Relaxed surfaces of Te4PbBi (P-3m1)

Miller indices refer to the conventional cell with roughly a = 4.4 Å, c = 23.6 Å. A slab's termination, or an adsorbate's site, needn't be the most stable one. Unless it was free, the lattice is the bulk crystal's, which may come from another functional.

A (0001) slab (2 Bi, 2 Pb and 8 Te atoms), relaxed in r2SCAN+rVV10 with the first 6 atoms held:
12
Lattice="4.4194 0 0 -2.2097 3.8273 0 0 0 35.9732" pbc="T T F"
Te 0 2.552 13.456
Bi 0 0 15.149
Te 2.21 1.276 17.188
Pb 0 2.552 19.137
Te 0 0 21.099
Pb 2.21 1.276 23.062
Te 0 2.552 7.337
Te 0 0 9.03
Te 2.21 1.276 10.763
Te 0 2.552 24.992
Bi 0 0 27.042
Te 2.21 1.276 28.715

A (10-13) slab (16 Bi, 16 Pb and 64 Te atoms), relaxed in r2SCAN+rVV10 with the first 34 atoms held:
96
Lattice="8.8388 0 0 2.2097 26.8777 0 0 0 28.302" pbc="T T F"
Te 4.419 26.599 11.785
Te 8.839 26.599 11.785
Pb 2.21 24.292 12.105
Pb 6.629 24.292 12.105
Te 4.419 21.973 12.421
Te 8.839 21.973 12.421
Pb 2.21 19.654 12.736
Pb 6.629 19.654 12.736
Te 4.419 17.346 13.057
Te 8.839 17.346 13.057
Bi 2.21 14.958 13.339
Bi 6.629 14.958 13.339
Te 2.21 9.815 13.732
Te 6.629 9.815 13.732
Te 4.419 12.882 13.769
Te 8.839 12.882 13.769
Te 4.419 7.716 14.151
Te 8.839 7.716 14.151
Te 4.419 2.551 14.533
Te 8.839 2.551 14.533
Te 2.21 5.618 14.57
Te 6.629 5.618 14.57
Bi 2.21 0.475 14.963
Bi 6.629 0.475 14.963
Te 2.21 24.964 15.245
Te 6.629 24.964 15.245
Pb 4.419 22.657 15.566
Pb 8.839 22.657 15.566
Te 2.21 20.338 15.881
Te 6.629 20.338 15.881
Pb 4.419 18.019 16.197
Pb 8.839 18.019 16.197
Te 2.21 15.711 16.517
Te 6.629 15.711 16.517
Te 4.419 5.948 7.485
Te 8.838 6.087 7.845
Te 2.251 8.884 7.765
Te 6.586 8.879 7.767
Te 8.837 10.481 7.814
Bi 2.175 4.13 8.147
Bi 6.663 4.13 8.146
Te 4.42 1.498 8.315
Te 8.839 1.496 8.318
Pb 4.413 26.268 8.738
Pb 8.849 26.269 8.738
Te 2.211 23.762 9.05
Te 6.628 23.763 9.052
Pb 4.423 21.579 9.393
Pb 8.838 21.574 9.393
Te 2.205 19.119 9.638
Te 6.636 19.121 9.637
Bi 4.419 16.853 10.153
Bi 8.84 16.863 10.155
Te 2.227 14.69 10.347
Te 6.618 14.688 10.347
Te 4.418 11.333 10.405
Te 8.837 11.398 10.56
Te 2.362 9.303 10.784
Te 6.483 9.294 10.787
Te 4.422 7.212 10.973
Te 2.229 4.254 11.135
Te 6.606 4.252 11.134
Te 8.838 7.149 11.25
Bi 4.42 2.162 11.317
Bi 8.84 2.145 11.43
Bi 4.418 13.288 16.872
Bi 8.838 13.271 16.985
Te 4.42 8.284 17.052
Te 2.191 11.179 17.167
Te 6.653 11.181 17.168
Te 8.836 8.221 17.329
Te 2.057 6.129 17.518
Te 6.775 6.139 17.515
Te 4.421 4.035 17.742
Te 8.84 4.099 17.897
Te 2.193 0.743 17.955
Te 6.64 0.745 17.955
Bi 6.628 25.447 18.147
Bi 2.21 25.457 18.149
Te 4.424 23.191 18.664
Te 8.832 23.189 18.665
Pb 2.206 20.731 18.909
Pb 6.629 20.737 18.909
Te 4.418 18.548 19.252
Te 8.84 18.547 19.25
Pb 2.217 16.043 19.564
Pb 6.619 16.042 19.564
Te 4.419 13.937 19.984
Te 8.838 13.935 19.987
Bi 2.244 11.303 20.155
Bi 6.595 11.303 20.156
Te 4.421 4.952 20.488
Te 2.168 6.549 20.537
Te 6.672 6.553 20.535
Te 4.42 9.346 20.457
Te 8.84 9.485 20.817

A (21-33) slab (16 Bi, 16 Pb and 64 Te atoms), relaxed in r2SCAN+rVV10 with the first 36 atoms held:
96
Lattice="11.6926 0 0 0.8352 24.6862 0 0 0 25.6954" pbc="T T F"
Te 7.517 23.669 10.79
Pb 10.022 21.653 10.92
Te 0.835 19.649 11.052
Bi 3.341 17.557 11.168
Te 8.352 12.975 11.33
Te 5.846 15.805 11.345
Te 10.857 11.199 11.502
Te 4.176 6.592 11.659
Te 1.67 9.422 11.675
Bi 6.681 4.84 11.836
Te 9.187 2.749 11.952
Pb 11.693 0.745 12.084
Te 3.341 23.415 12.214
Pb 5.846 21.398 12.344
Te 8.352 19.394 12.476
Bi 10.857 17.303 12.592
Te 4.176 12.721 12.754
Te 1.67 15.551 12.769
Te 6.681 10.944 12.926
Te 11.693 6.338 13.083
Te 9.187 9.168 13.099
Bi 2.506 4.586 13.26
Te 5.011 2.494 13.377
Pb 7.517 0.491 13.509
Te 10.857 23.16 13.638
Pb 1.67 21.144 13.768
Te 4.176 19.14 13.9
Bi 6.681 17.049 14.016
Te 11.693 12.467 14.178
Te 9.187 15.297 14.193
Te 2.506 10.69 14.35
Te 7.517 6.084 14.507
Te 5.011 8.914 14.523
Bi 10.022 4.332 14.684
Te 0.835 2.24 14.801
Pb 3.341 0.236 14.933
Te 4.965 7.423 7.453
Te 10.095 3.623 7.641
Te 2.725 10.107 7.558
Bi 7.282 5.608 7.814
Te 0.471 11.694 7.784
Te 4.211 24.276 7.774
Pb 0.707 1.597 7.964
Pb 6.745 22.168 8.243
Te 9.209 20.247 8.268
Te 2.557 16.471 8.546
Te 5.095 13.538 8.609
Te 10.112 10.098 8.717
Te 7.592 12.443 8.722
Bi 11.841 18.081 8.652
Te 0.806 7.276 8.891
Te 5.802 3.413 9.032
Bi 3.208 5.675 8.978
Pb 8.444 1.637 9.202
Pb 2.619 22.287 9.428
Te 11.677 24.072 9.362
Te 5.025 20.085 9.582
Te 9.983 16.157 9.934
Bi 7.602 18.193 9.906
Te 0.963 13.31 10.109
Te 3.666 11.385 10.168
Bi 10.957 5.159 10.28
Te 8.332 6.884 10.255
Pb 4.116 0.822 10.383
Te 5.833 9.575 10.386
Te 1.681 2.97 10.519
Te 6.655 22.913 15.14
Te 11.675 18.916 15.323
Te 7.597 12.339 15.501
Pb 9.243 21.064 15.473
Te 5.05 15.027 15.586
Bi 2.477 16.711 15.681
Te 3.341 5.719 15.949
Te 0.905 8.696 15.927
Te 10.224 10.223 15.863
Bi 5.733 3.67 15.975
Te 8.332 1.819 16.283
Pb 11.582 24.302 16.415
Te 2.515 22.497 16.488
Pb 4.932 20.243 16.648
Te 5.785 10.598 16.773
Bi 10.144 16.234 16.864
Te 7.575 18.499 16.883
Te 3.416 12.001 16.985
Te 0.873 14.591 16.991
Bi 1.462 3.822 17.218
Te 10.825 5.517 17.255
Te 8.426 8.409 17.282
Te 4.15 1.643 17.589
Pb 7.469 24.429 17.654
Pb 0.93 20.295 17.87
Bi 6.151 16.253 18.064
Te 9.998 22.307 18.078
Te 3.258 18.254 18.228
Te 8.447 14.492 18.435
Te 9.639 10.39 18.759

A (11-26) slab (12 Bi, 12 Pb and 48 Te atoms), relaxed in r2SCAN+rVV10 with the first 28 atoms held:
72
Lattice="7.6546 0 0 0 27.6831 0 0 0 26.0323" pbc="T T F"
Te 6.379 2.376 11.043
Te 3.827 11.725 11.11
Te 0 25.567 11.11
Te 1.276 21.074 11.176
Te 2.552 16.74 11.328
Te 1.276 13.234 11.933
Bi 3.827 4.165 12.019
Pb 5.103 27.289 12.049
Bi 0 18.227 12.14
Pb 6.379 22.786 12.11
Te 2.552 9.158 12.226
Te 1.276 5.652 12.831
Te 2.552 1.317 12.983
Te 0 10.667 13.049
Te 3.827 24.508 13.049
Te 5.103 20.016 13.116
Te 6.379 15.682 13.268
Te 5.103 12.175 13.872
Bi 0 3.107 13.959
Pb 2.552 21.727 14.049
Pb 1.276 26.231 13.989
Bi 3.827 17.168 14.079
Te 6.379 8.1 14.166
Te 5.103 4.594 14.77
Te 6.379 0.259 14.923
Te 3.827 9.608 14.989
Te 0 23.45 14.989
Te 1.276 18.958 15.056
Te 0.113 0.072 7.178
Te 1.448 23.318 7.246
Te 2.715 19.082 7.402
Te 3.11 13.946 7.718
Pb 5.381 1.505 8.174
Te 2.242 11.388 8.194
Pb 6.725 25.001 8.184
Bi 0.464 20.753 8.32
Te 0.974 15.522 8.35
Bi 3.717 6.631 8.642
Te 2.646 3.969 8.923
Te 3.914 26.745 9.167
Te 7.336 12.771 9.327
Te 5.192 22.184 9.281
Te 6.469 17.873 9.425
Te 1.376 8.14 9.589
Te 6.121 10.256 9.896
Pb 1.308 0.496 9.956
Bi 3.929 19.355 9.991
Pb 2.73 23.849 10.022
Bi 0.059 5.21 10.227
Te 4.957 14.357 10.208
Te 5.175 6.832 11.185
Te 2.456 14.48 14.837
Te 1.44 11.16 15.858
Bi 7.554 15.875 15.901
Pb 6.221 20.588 15.898
Bi 3.682 2.114 15.956
Te 2.601 7.02 16.044
Pb 5.003 25.18 16.084
Te 1.218 3.588 16.648
Te 6.284 13.206 16.621
Te 7.653 7.872 16.812
Te 2.487 26.807 16.863
Te 5.137 17.791 17.035
Te 3.753 22.152 16.972
Bi 3.741 14.386 17.489
Bi 7.212 0.85 17.718
Pb 2.703 19.436 17.678
Te 6.383 5.736 17.802
Pb 1.031 24.359 17.795
Te 2.552 11.913 18.312
Te 4.953 2.472 18.591
Te 6.299 25.877 18.81

A (10-13) slab (8 Bi, 8 Pb and 32 Te atoms), relaxed in r2SCAN+rVV10 with the first 18 atoms held:
48
Lattice="4.4194 0 0 2.2097 26.8777 0 0 0 28.3398" pbc="T T F"
Pb 2.21 24.292 11.724
Te 4.419 21.973 12.039
Pb 2.21 19.654 12.354
Te 4.419 17.346 12.675
Bi 2.21 14.958 12.958
Te 2.21 9.815 13.35
Te 4.419 12.882 13.388
Te 4.419 7.716 13.769
Te 4.419 2.551 14.151
Te 2.21 5.618 14.189
Bi 2.21 0.475 14.581
Te 2.21 24.964 14.864
Pb 4.419 22.657 15.184
Te 2.21 20.338 15.5
Pb 4.419 18.019 15.815
Te 2.21 15.711 16.136
Bi 4.419 13.323 16.418
Te 4.419 8.18 16.811
Te 4.422 6.147 7.447
Bi 2.212 4.242 7.81
Te 4.423 1.569 7.923
Pb 4.424 26.313 8.324
Te 2.213 23.773 8.663
Pb 4.424 21.586 9.008
Te 2.214 19.104 9.26
Bi 4.423 16.836 9.775
Te 4.422 11.331 9.924
Te 2.215 14.649 9.974
Te 2.218 9.441 10.509
Te 2.208 4.279 10.798
Te 4.423 7.2 10.871
Bi 4.422 2.181 10.972
Te 4.418 26.588 11.358
Te 2.211 11.179 16.69
Te 2.214 6.178 17.285
Te 2.205 0.766 17.541
Te 4.422 3.949 17.472
Bi 2.209 25.467 17.765
Te 4.415 23.196 18.279
Pb 2.205 20.734 18.533
Te 4.416 18.543 18.862
Pb 2.205 16.012 19.202
Te 4.415 13.917 19.548
Bi 2.207 11.307 19.714
Te 2.211 6.482 20.18
Te 4.417 9.438 20.227
Te 4.421 4.235 20.335
Te 2.208 2.379 20.939

A (21-33) slab (16 Bi, 16 Pb and 64 Te atoms), relaxed in r2SCAN+rVV10 with the first 36 atoms held:
96
Lattice="11.6926 0 0 0.8352 24.6862 0 0 0 25.868" pbc="T T F"
Pb 7.517 0.491 10.833
Te 10.857 23.16 10.963
Pb 1.67 21.144 11.092
Te 4.176 19.14 11.224
Bi 6.681 17.049 11.341
Te 11.693 12.467 11.502
Te 9.187 15.297 11.518
Te 2.506 10.69 11.675
Te 7.517 6.084 11.832
Te 5.011 8.914 11.847
Bi 10.022 4.332 12.009
Te 0.835 2.24 12.125
Pb 3.341 0.236 12.257
Te 6.681 22.906 12.387
Pb 9.187 20.89 12.517
Te 11.693 18.886 12.649
Bi 2.506 16.794 12.765
Te 7.517 12.212 12.926
Te 5.011 15.042 12.942
Te 10.022 10.436 13.099
Te 3.341 5.829 13.256
Te 0.835 8.659 13.271
Bi 5.846 4.077 13.433
Te 8.352 1.986 13.549
Pb 11.693 24.668 13.681
Te 2.506 22.652 13.811
Pb 5.011 20.635 13.941
Te 7.517 18.632 14.073
Bi 10.022 16.54 14.189
Te 3.341 11.958 14.35
Te 0.835 14.788 14.366
Te 5.846 10.182 14.523
Te 10.857 5.575 14.68
Te 8.352 8.405 14.695
Bi 1.67 3.823 14.857
Te 4.176 1.731 14.973
Te 0.495 13.53 7.309
Te 8.305 7.027 7.692
Te 5.87 9.74 7.67
Te 1.762 3.172 7.826
Te 3.519 11.217 7.849
Bi 10.608 5.185 7.986
Te 7.645 23.944 8.141
Pb 4.075 1.106 8.155
Pb 10.067 21.682 8.425
Te 0.85 19.742 8.45
Te 8.321 13.019 8.712
Te 1.623 9.464 8.754
Te 10.841 11.745 8.766
Te 5.853 15.898 8.756
Bi 3.461 17.541 8.853
Te 9.144 2.951 9.119
Bi 6.548 5.22 9.156
Te 4.149 6.87 9.151
Pb 0.094 1.172 9.355
Te 3.322 23.59 9.529
Pb 5.999 21.859 9.592
Te 8.359 19.583 9.77
Bi 10.936 17.679 10.073
Te 1.604 15.618 10.154
Te 6.886 10.951 10.271
Te 4.14 12.77 10.251
Bi 2.595 4.69 10.456
Te 11.664 6.419 10.462
Te 9.16 9.14 10.478
Te 5.013 2.506 10.709
Te 10.003 22.398 15.358
Pb 7.557 24.419 15.413
Te 3.333 18.401 15.54
Te 10.94 11.799 15.699
Te 8.393 14.481 15.722
Pb 0.909 20.548 15.661
Bi 5.816 16.142 15.784
Te 1.74 9.372 15.999
Bi 9.116 3.211 16.128
Te 6.719 5.217 16.119
Te 4.262 8.115 16.114
Te 11.705 1.307 16.451
Pb 3.241 23.789 16.586
Te 5.856 21.946 16.691
Pb 8.26 19.686 16.843
Te 4.169 13.881 16.913
Te 9.143 10.088 16.986
Bi 1.799 15.684 17.013
Te 10.924 17.937 17.061
Te 6.803 11.466 17.254
Bi 4.816 3.324 17.381
Te 2.497 5.034 17.414
Te 11.844 7.824 17.516
Te 7.566 1.216 17.907
Pb 10.865 23.923 17.855
Pb 4.283 19.739 18.094
Bi 9.469 15.696 18.22
Te 1.666 21.792 18.262
Te 6.586 17.668 18.396
Te 11.784 13.962 18.61

A (21-31) slab (16 Bi, 16 Pb and 64 Te atoms), relaxed in r2SCAN+rVV10 with the first 39 atoms held:
96
Lattice="11.6926 0 0 4.1759 24.3448 0 0 0 27.5105" pbc="T T F"
Te 11.693 7.229 11.562
Te 9.187 16.256 11.616
Te 6.681 23.915 11.589
Bi 2.506 5.51 11.943
Te 11.693 13.444 11.932
Pb 9.187 21.928 11.954
Te 5.011 3.446 12.303
Te 2.506 11.7 12.311
Te 11.693 19.953 12.319
Pb 7.517 1.472 12.669
Te 5.011 9.956 12.69
Bi 14.198 17.889 12.68
Te 7.517 7.143 13.006
Te 14.198 23.829 13.033
Te 5.011 16.17 13.06
Bi 10.022 5.424 13.387
Te 7.517 13.358 13.376
Pb 5.011 21.842 13.398
Te 0.835 3.36 13.747
Te 10.022 11.614 13.755
Te 7.517 19.867 13.764
Pb 3.341 1.386 14.113
Te 12.528 9.87 14.135
Bi 10.022 17.803 14.124
Te 3.341 7.057 14.45
Te 12.528 16.084 14.504
Te 10.022 23.743 14.477
Bi 5.846 5.338 14.831
Te 3.341 13.272 14.82
Pb 12.528 21.756 14.842
Te 8.352 3.274 15.191
Te 5.846 11.528 15.199
Te 15.033 19.781 15.208
Pb 10.857 1.3 15.557
Te 8.352 9.784 15.579
Bi 5.846 17.718 15.568
Te 10.857 6.971 15.894
Te 8.352 15.998 15.948
Te 5.846 23.657 15.921
Te 12.436 7.581 7.33
Bi 3.038 5.856 7.849
Te 5.883 3.795 7.905
Pb 8.226 1.83 8.471
Te 15.072 24.151 8.521
Te 8.268 7.474 8.612
Bi 10.713 5.974 9.035
Te 8.136 13.695 9.129
Pb 5.933 22.104 9.236
Te 1.631 3.764 9.307
Te 8.399 20.204 9.499
Pb 4.251 2.008 9.715
Te 13.339 10.105 9.95
Te 10.889 11.55 9.932
Bi 11.002 18.076 10.14
Te 10.849 24.144 10.12
Te 4.169 7.358 10.153
Te 13.42 16.471 10.218
Bi 6.728 5.618 10.292
Pb 13.487 22.37 10.401
Te 4.118 13.538 10.517
Te 9.188 3.489 10.844
Te 6.587 12.253 10.809
Te 4.221 20.185 10.797
Pb 11.625 1.346 10.961
Te 9.125 9.915 11.336
Bi 6.79 18.326 11.362
Te 10.891 13.27 16.135
Bi 1.557 4.896 16.152
Te 13.183 11.533 16.538
Pb 8.42 21.879 16.546
Te 4.142 3.061 16.708
Te 10.843 19.734 16.662
Te 4.115 9.667 16.885
Pb 6.566 0.868 17.1
Te 6.662 6.845 17.224
Bi 13.325 17.586 17.226
Bi 9.035 5.185 17.372
Te 4.194 15.908 17.358
Te 13.373 23.429 17.381
Te 6.675 13.144 17.632
Pb 4.094 21.205 17.805
Te 11.654 3.017 18.012
Te 9.223 10.865 18.167
Te 6.736 19.488 18.231
Pb 2.422 1.135 18.265
Te 11.727 9.663 18.419
Bi 9.308 17.247 18.484
Te 11.733 15.626 18.774
Te 4.818 11.511 18.971
Pb 11.793 21.411 19.024
Te 9.155 23.429 18.982
Te 2.51 13.011 19.053
Te 14.121 19.414 19.601
Bi 5.293 17.407 19.666
Te 7.764 9.395 19.838
Te 7.601 15.697 20.237

A (21-31) slab (24 Bi, 24 Pb and 96 Te atoms), relaxed in r2SCAN+rVV10 with the first 39 atoms held:
144
Lattice="11.6926 0 0 4.1759 24.3448 0 0 0 33.2867" pbc="T T F"
Te 3.341 7.057 14.45
Te 12.528 16.084 14.504
Te 10.022 23.743 14.477
Bi 5.846 5.338 14.831
Te 3.341 13.272 14.82
Pb 12.528 21.756 14.842
Te 8.352 3.274 15.191
Te 5.846 11.528 15.199
Te 15.033 19.781 15.208
Pb 10.857 1.3 15.557
Te 8.352 9.784 15.579
Bi 5.846 17.718 15.568
Te 10.857 6.971 15.894
Te 8.352 15.998 15.948
Te 5.846 23.657 15.921
Bi 1.67 5.252 16.275
Te 10.857 13.186 16.264
Pb 8.352 21.67 16.286
Te 4.176 3.188 16.635
Te 13.363 11.442 16.643
Te 10.857 19.695 16.652
Pb 6.681 1.214 17.001
Te 4.176 9.698 17.023
Bi 13.363 17.632 17.012
Te 6.681 6.885 17.338
Te 4.176 15.912 17.392
Te 13.363 23.571 17.365
Bi 9.187 5.166 17.719
Te 6.681 13.1 17.708
Pb 4.176 21.584 17.73
Te 11.693 3.102 18.079
Te 9.187 11.356 18.087
Te 6.681 19.609 18.096
Pb 2.506 1.128 18.445
Te 11.693 9.612 18.467
Bi 9.187 17.546 18.456
Te 2.506 6.799 18.782
Te 11.693 15.826 18.837
Te 9.187 23.485 18.809
Te 12.371 7.656 7.361
Te 5.876 3.86 7.837
Bi 2.993 5.946 7.839
Pb 8.262 1.884 8.362
Te 15.112 24.208 8.477
Te 8.254 7.546 8.675
Bi 10.707 6.076 9.145
Pb 5.836 22.135 9.147
Te 8.193 13.658 9.177
Te 1.596 3.825 9.261
Te 8.371 20.159 9.323
Pb 4.211 2.041 9.586
Te 10.822 24.168 9.911
Te 13.411 10.08 9.959
Te 11.016 11.597 10.091
Bi 11.045 18.022 10.096
Bi 6.681 5.612 10.229
Te 4.132 7.359 10.156
Te 13.441 16.364 10.226
Pb 13.46 22.415 10.245
Te 4.239 13.469 10.58
Te 4.178 20.153 10.715
Te 9.162 3.499 10.773
Pb 11.64 1.454 11.01
Te 6.78 12.281 10.989
Bi 6.845 18.385 11.239
Te 9.208 9.943 11.486
Te 6.709 23.891 11.496
Te 9.182 16.351 11.649
Te 11.679 7.306 11.723
Pb 9.231 21.931 11.678
Bi 2.406 5.481 11.979
Te 11.759 13.43 12.091
Te 4.951 3.415 12.218
Te 11.748 19.921 12.215
Te 2.77 11.598 12.284
Pb 7.421 1.47 12.538
Bi 14.3 17.771 12.648
Te 5.049 9.907 12.748
Te 14.171 23.828 12.89
Te 7.477 7.095 12.993
Te 5.112 16.226 13.062
Pb 4.946 21.834 13.241
Bi 9.979 5.446 13.42
Te 7.609 13.455 13.541
Te 0.814 3.333 13.684
Te 7.547 19.895 13.666
Te 10.12 11.51 13.925
Pb 3.322 1.401 14.065
Bi 10.073 17.819 14.157
Te 12.55 9.826 14.254
Bi 4.956 5.061 19.136
Te 2.497 13.082 19.189
Pb 11.722 21.477 19.217
Te 7.477 2.976 19.632
Te 5.046 11.31 19.586
Te 14.225 19.541 19.557
Te 7.457 9.518 19.846
Bi 5.101 17.435 19.851
Pb 10.085 1.055 20.041
Te 9.91 6.644 20.291
Te 7.581 15.79 20.262
Te 5.043 23.402 20.395
Te 10.047 12.966 20.487
Bi 12.441 5.107 20.658
Pb 7.604 21.409 20.738
Te 12.481 11.302 20.757
Te 3.285 2.983 21.096
Te 3.324 9.332 21.124
Te 10.103 19.468 21.087
Bi 12.6 17.415 21.333
Pb 5.794 0.944 21.609
Te 5.848 6.516 21.644
Te 3.406 15.598 21.675
Te 12.497 23.334 21.785
Te 5.87 12.919 21.965
Bi 8.169 4.454 22.081
Te 8.123 11.14 22.34
Pb 15.086 21.427 22.267
Te 10.728 9.268 22.517
Te 5.864 19.384 22.505
Te 10.851 2.729 22.582
Pb 1.566 0.467 23.045
Te 1.626 6.609 23.014
Bi 8.36 17.261 23.038
Te 10.908 15.559 23.083
Bi 3.97 4.903 23.224
Te 13.34 12.731 23.314
Te 8.373 23.059 23.372
Te 4.14 10.44 23.724
Pb 10.809 20.861 23.716
Te 6.642 2.693 23.984
Te 13.428 19.07 24.017
Pb 9.19 0.736 24.14
Te 6.703 9.31 24.096
Bi 4.339 16.846 24.22
Te 11.494 11.053 24.586
Te 6.794 15.322 24.642
Te 9.181 12.612 24.739
Te 4.087 23.007 24.8
Pb 6.768 20.988 24.917
Bi 12.018 16.957 25.442
Te 9.145 19.019 25.446
Te 2.847 8.907 25.478
Te 2.636 15.285 25.99

A (21-32) slab (16 Bi, 16 Pb and 64 Te atoms), relaxed in r2SCAN+rVV10 with the first 38 atoms held:
96
Lattice="11.6926 0 0 -3.3407 24.4734 0 0 0 26.5383" pbc="T T F"
Te 6.681 11.382 11.115
Te -0.835 23.618 11.115
Te 9.187 9.618 11.39
Pb 1.67 21.613 11.361
Te 0 6.792 11.539
Te 4.176 19.62 11.61
Bi 2.506 5.053 11.818
Bi 6.681 17.539 11.848
Te 5.011 2.972 12.056
Te 9.187 15.8 12.126
Pb 7.517 0.979 12.304
Te 0 12.974 12.275
Te 2.506 11.211 12.551
Te 6.681 23.447 12.551
Te 5.011 9.447 12.827
Pb -2.506 21.442 12.798
Te 7.517 6.621 12.976
Te 0 19.449 13.046
Bi 10.022 4.882 13.254
Bi 2.506 17.368 13.284
Te 0.835 2.801 13.492
Te 5.011 15.629 13.563
Pb 3.341 0.808 13.741
Te 7.517 12.803 13.712
Te 10.022 11.04 13.987
Te 2.506 23.276 13.987
Pb 5.011 21.271 14.234
Te 0.835 9.276 14.263
Te 3.341 6.45 14.412
Te 7.517 19.278 14.483
Bi 5.846 4.711 14.691
Bi -1.67 17.197 14.72
Te 8.352 2.63 14.929
Te 0.835 15.458 14.999
Te 3.341 12.632 15.148
Pb 10.857 0.637 15.177
Te 5.846 10.869 15.424
Te -1.67 23.105 15.424
Te 0.701 7.31 7.235
Te 5.91 3.625 7.693
Bi 3.022 5.617 7.739
Pb 8.227 1.582 8.135
Te 0.527 13.751 8.051
Te 7.543 24.049 8.071
Te 5.734 10.108 8.587
Te 3.349 11.571 8.74
Pb -1.605 21.966 8.661
Te 8.306 7.419 8.815
Te 0.859 20.052 8.802
Bi 10.699 5.702 8.95
Te 1.596 3.453 9.058
Te 5.868 16.263 9.317
Bi 3.463 17.892 9.328
Pb 4.249 1.719 9.376
Te 8.259 13.392 9.456
Te -0.942 12.135 9.619
Te 3.315 23.942 9.67
Pb 5.953 22.161 9.836
Te 1.603 9.798 9.899
Te 4.119 6.999 10.135
Te 8.363 19.962 10.104
Bi 6.69 5.325 10.169
Bi -0.765 18.093 10.549
Pb -0.079 0.973 10.6
Te 9.175 3.103 10.588
Te 1.611 16.055 10.741
Te 4.136 13.261 11.029
Te 8.392 8.99 15.509
Te -0.776 6.196 15.797
Pb 0.914 21.277 15.938
Bi 1.6 4.157 15.989
Te 3.352 19.147 15.951
Te 4.165 2.288 16.434
Te 8.409 15.251 16.403
Bi 5.838 16.925 16.369
Te -0.768 12.452 16.639
Pb 6.575 0.09 16.702
Te 1.778 10.115 16.919
Te 5.872 22.781 16.869
Te 4.269 8.858 17.082
Bi 9.065 4.358 17.21
Te 6.66 5.988 17.221
Pb 8.279 20.531 17.162
Te -0.76 18.797 17.48
Bi 1.829 16.548 17.588
Te -0.024 2.198 17.736
Te 4.222 14.831 17.724
Te 9.179 10.679 17.798
Pb 2.44 0.285 17.877
Te 6.793 12.142 17.951
Pb 4.3 20.669 18.403
Te 0.309 8.5 18.487
Te 1.644 22.674 18.468
Bi -2.187 16.633 18.8
Te 6.618 18.625 18.846
Te 0.134 14.94 19.303
